Relaxed structures: La2RhAs2

In La2RhAs2, one Rh atom in 6 was replaced by Co or Ru. All runs used one cell of 30 atoms, in which the atoms and the lattice relaxed.

La2RhAs2 (P63/mmc), relaxed in HSE06:
{"group": "P6_3/mmc", "cell": {"a": 4.272, "c": 15.723}, "sites": [["As", "2a", 0, 0, 0], ["As", "2c", "1/3", "2/3", 0.25], ["La", "4f", "1/3", "2/3", 0.6167], ["Rh", "2b", 0, 0, 0.25]]}

La2RhAs2 (P63/mmc), relaxed in HSEsol:
{"group": "P6_3/mmc", "cell": {"a": 4.236, "c": 15.584}, "sites": [["As", "2a", 0, 0, 0], ["As", "2d", "1/3", "2/3", 0.75], ["La", "4f", "1/3", "2/3", 0.1169], ["Rh", "2b", 0, 0, 0.25]]}

Co substituting for Rh in La2RhAs2 (P63/mmc), 1 in 6, spin-polarized, relaxed in r2SCAN:
{"group": "P-62m", "cell": {"a": 7.446, "c": 15.601}, "sites": [["As", "2e", 0, 0, 0.2444], ["As", "3f", 0, 0.3199, 0], ["As", "3g", 0, 0.6658, 0.5], ["As", "4h", "1/3", "2/3", 0.2504], ["Co", "1a", 0, 0, 0], ["La", "6i", 0, 0.3311, 0.3686], ["La", "6i", 0, 0.6577, 0.1339], ["Rh", "1b", 0, 0, 0.5], ["Rh", "2c", "1/3", "2/3", 0], ["Rh", "2d", "1/3", "2/3", 0.5]]}

Co substituting for Rh in La2RhAs2 (P63/mmc), 1 in 6, spin-polarized, relaxed in PBEsol:
{"group": "P-62m", "cell": {"a": 7.339, "c": 15.461}, "sites": [["As", "2e", 0, 0, 0.247], ["As", "3f", 0, 0.3192, 0], ["As", "3g", 0, 0.6662, 0.5], ["As", "4h", "1/3", "2/3", 0.2501], ["Co", "1a", 0, 0, 0], ["La", "6i", 0, 0.332, 0.3675], ["La", "6i", 0, 0.6623, 0.1333], ["Rh", "1b", 0, 0, 0.5], ["Rh", "2c", "1/3", "2/3", 0], ["Rh", "2d", "1/3", "2/3", 0.5]]}

Co substituting for Rh in La2RhAs2 (P63/mmc), 1 in 6, spin-polarized, relaxed in HSE06:
{"group": "P-62m", "cell": {"a": 7.436, "c": 15.54}, "sites": [["As", "2e", 0, 0, 0.2433], ["As", "3f", 0, 0.3251, 0], ["As", "3g", 0, 0.6658, 0.5], ["As", "4h", "1/3", "2/3", 0.251], ["Co", "1a", 0, 0, 0], ["La", "6i", 0, 0.3309, 0.3696], ["La", "6i", 0, 0.6563, 0.1349], ["Rh", "1b", 0, 0, 0.5], ["Rh", "2c", "1/3", "2/3", 0], ["Rh", "2d", "1/3", "2/3", 0.5]]}

Co substituting for Rh in La2RhAs2 (P63/mmc), 1 in 6, spin-polarized, relaxed in HSEsol:
{"group": "P-62m", "cell": {"a": 7.373, "c": 15.406}, "sites": [["As", "2e", 0, 0, 0.2434], ["As", "3f", 0, 0.3243, 0], ["As", "3g", 0, 0.6657, 0.5], ["As", "4h", "1/3", "2/3", 0.251], ["Co", "1a", 0, 0, 0], ["La", "6i", 0, 0.3307, 0.3696], ["La", "6i", 0, 0.6565, 0.1346], ["Rh", "1b", 0, 0, 0.5], ["Rh", "2c", "1/3", "2/3", 0], ["Rh", "2d", "1/3", "2/3", 0.5]]}

Ru substituting for Rh in La2RhAs2 (P63/mmc), 1 in 6, relaxed in r2SCAN:
30
Lattice="0.0095 7.3869 -0.0004 -6.3925 -3.7017 -0.0004 0.0013 -0.0007 15.9254" pbc="T T T"
La -2.13 1.227 1.731
La -4.291 -2.473 1.815
La -0.006 4.95 1.815
As -6.192 -1.103 4.012
Rh -4.016 0.15 3.975
Ru -0.349 0.199 3.974
As -4.518 2.606 4.008
Rh -2.14 3.399 3.975
As -2.143 5.91 4.012
La -4.287 -2.474 6.177
La -2.127 1.225 6.244
La -0.003 4.946 6.177
As -4.281 -0.013 7.993
As -6.381 3.682 8.017
As -2.132 3.71 7.993
La -2.143 -1.232 9.885
La -4.261 2.458 9.884
La -0.007 2.468 9.885
As -4.269 -2.466 11.957
Rh -4.262 -0.005 11.953
Rh -0.002 -0.001 11.952
As -2.133 1.229 11.958
Rh -2.129 3.69 11.953
As -0.001 4.927 11.957
La -2.143 -1.231 14.025
La -4.261 2.458 14.025
La -0.008 2.468 14.025
As -4.287 -0.015 15.919
As -6.377 3.68 15.892
As -2.133 3.716 15.919

Ru substituting for Rh in La2RhAs2 (P63/mmc), 1 in 6, relaxed in PBEsol:
30
Lattice="0.0103 7.306 -0.0022 -6.322 -3.662 -0.0022 0.0078 -0.0045 15.7064" pbc="T T T"
La -2.113 1.218 1.692
La -4.253 -2.442 1.813
La -0.013 4.901 1.813
Ru -0.312 0.178 3.843
Rh -3.972 0.149 3.857
Rh -2.118 3.362 3.857
As -6.123 -1.097 4.027
As -4.455 2.57 4.002
As -2.114 5.848 4.027
La -4.233 -2.449 6.092
La -2.094 1.207 6.13
La 0.002 4.887 6.092
As -4.221 -0.011 7.883
As 0 -0.002 7.911
As -2.103 3.657 7.883
La -2.115 -1.222 9.735
La -4.208 2.427 9.732
La -0.001 2.439 9.735
As -4.218 -2.442 11.805
Rh -4.211 -0.008 11.766
Rh 0.003 -0.004 11.767
As -2.104 1.213 11.813
Rh -2.1 3.647 11.766
As 0.004 4.871 11.805
La -2.118 -1.216 13.843
La -4.209 2.428 13.841
La -0.007 2.439 13.843
As -4.246 -0.021 15.701
As -6.296 3.633 15.669
As -2.107 3.684 15.701

Ru substituting for Rh in La2RhAs2 (P63/mmc), 1 in 6, relaxed in HSE06:
30
Lattice="0.002 7.3577 0 -6.371 -3.6805 0 -0.0005 0.0003 15.8821" pbc="T T T"
La -2.123 1.223 1.71
La -4.276 -2.464 1.813
La -0.006 4.932 1.813
As -6.153 -1.088 3.98
Rh -3.975 0.152 3.982
Ru -0.373 0.213 3.986
As -4.513 2.603 3.982
Rh -2.121 3.363 3.982
As -2.137 5.869 3.98
La -4.275 -2.463 6.151
La -0.006 4.931 6.151
La -2.125 1.225 6.255
As -4.278 -0.011 7.973
As -6.364 3.672 7.998
As -2.131 3.706 7.973
La -2.139 -1.222 9.866
La -4.256 2.455 9.868
La -0.013 2.46 9.866
As -4.261 -2.461 11.923
Rh -4.259 -0.011 11.922
Rh -0.026 0.012 11.923
As -2.144 1.235 11.923
Rh -2.122 3.69 11.922
As -0.001 4.917 11.923
La -2.14 -1.223 13.98
La -4.255 2.454 13.978
La -0.013 2.461 13.98
As -6.364 3.672 15.846
As -4.277 -0.011 15.875
As -2.131 3.706 15.875

Ru substituting for Rh in La2RhAs2 (P63/mmc), 1 in 6, relaxed in HSEsol:
30
Lattice="0.0032 7.2948 0 -6.3159 -3.6502 0 -0.0003 0.0002 15.7554" pbc="T T T"
La -2.106 1.213 1.701
La -4.239 -2.444 1.8
La -0.005 4.89 1.8
Rh -3.941 0.151 3.948
Rh -2.103 3.334 3.948
As -6.097 -1.078 3.951
Ru -0.367 0.209 3.951
As -4.472 2.58 3.953
As -2.117 5.815 3.951
La -4.238 -2.443 6.102
La -0.005 4.888 6.102
La -2.107 1.214 6.197
As -4.239 -0.011 7.91
As -6.308 3.64 7.935
As -2.112 3.673 7.91
La -2.121 -1.211 9.787
La -4.218 2.433 9.789
La -0.013 2.439 9.787
Rh -4.221 -0.02 11.824
Rh -0.032 0.016 11.825
As -6.311 1.228 11.831
As -2.13 1.227 11.831
Rh -2.095 3.662 11.824
As -4.22 4.848 11.831
La -2.122 -1.212 13.87
La -4.216 2.432 13.867
La -0.013 2.44 13.87
As -4.24 -0.012 15.748
As -6.308 3.639 15.719
As -2.112 3.675 15.748
